Relaxed crystal structures

Sr2Ag2NiO2Se2 (I4/mmm), relaxed in r2SCAN:
{"group": "I4/mmm", "cell": {"a": 4.102, "c": 19.354}, "sites": [["Ag", "4d", 0, 0.5, 0.25], ["Sr", "4e", 0, 0, 0.4187], ["Ni", "2a", 0, 0, 0], ["O", "4c", 0, 0.5, 0], ["Se", "4e", 0, 0, 0.1537]]}

SrNiO2 (Cmcm), relaxed in r2SCAN:
{"group": "Cmcm", "cell": {"a": 3.694, "b": 16.038, "c": 3.727}, "sites": [["Sr", "4c", 0, 0.3341, 0.25], ["Ni", "4c", 0, 0.0634, 0.25], ["O", "4c", 0, 0.1791, 0.25], ["O", "4c", 0, 0.9476, 0.25]]}

SrAgO2 (P4/mmm), relaxed in r2SCAN:
{"group": "P4/mmm", "cell": {"a": 4.198, "c": 3.363}, "sites": [["Sr", "1d", 0.5, 0.5, 0.5], ["Ag", "1a", 0, 0, 0], ["O", "2f", 0, 0.5, 0]]}

Sr2AgO3 (Immm), relaxed in HSE06:
{"group": "Immm", "cell": {"a": 12.983, "b": 4.161, "c": 3.479}, "sites": [["Sr", "4e", 0.3509, 0, 0], ["Ag", "2a", 0, 0, 0], ["O", "4e", 0.1629, 0, 0], ["O", "2d", 0, 0.5, 0]]}

Sr3AgNiO5 (Imm2), relaxed in r2SCAN:
{"group": "Imm2", "cell": {"a": 3.439, "b": 4.125, "c": 20.81}, "sites": [["Sr", "2a", 0, 0, 0.503], ["Sr", "2a", 0, 0, 0.696], ["Sr", "2a", 0, 0, 0.3237], ["Ag", "2a", 0, 0, 0.1025], ["Ni", "2a", 0, 0, 0.9084], ["O", "2a", 0, 0, -0.0022], ["O", "2a", 0, 0, 0.2064], ["O", "2a", 0, 0, 0.8185], ["O", "2b", 0, 0.5, 0.1027], ["O", "2b", 0, 0.5, 0.911]]}
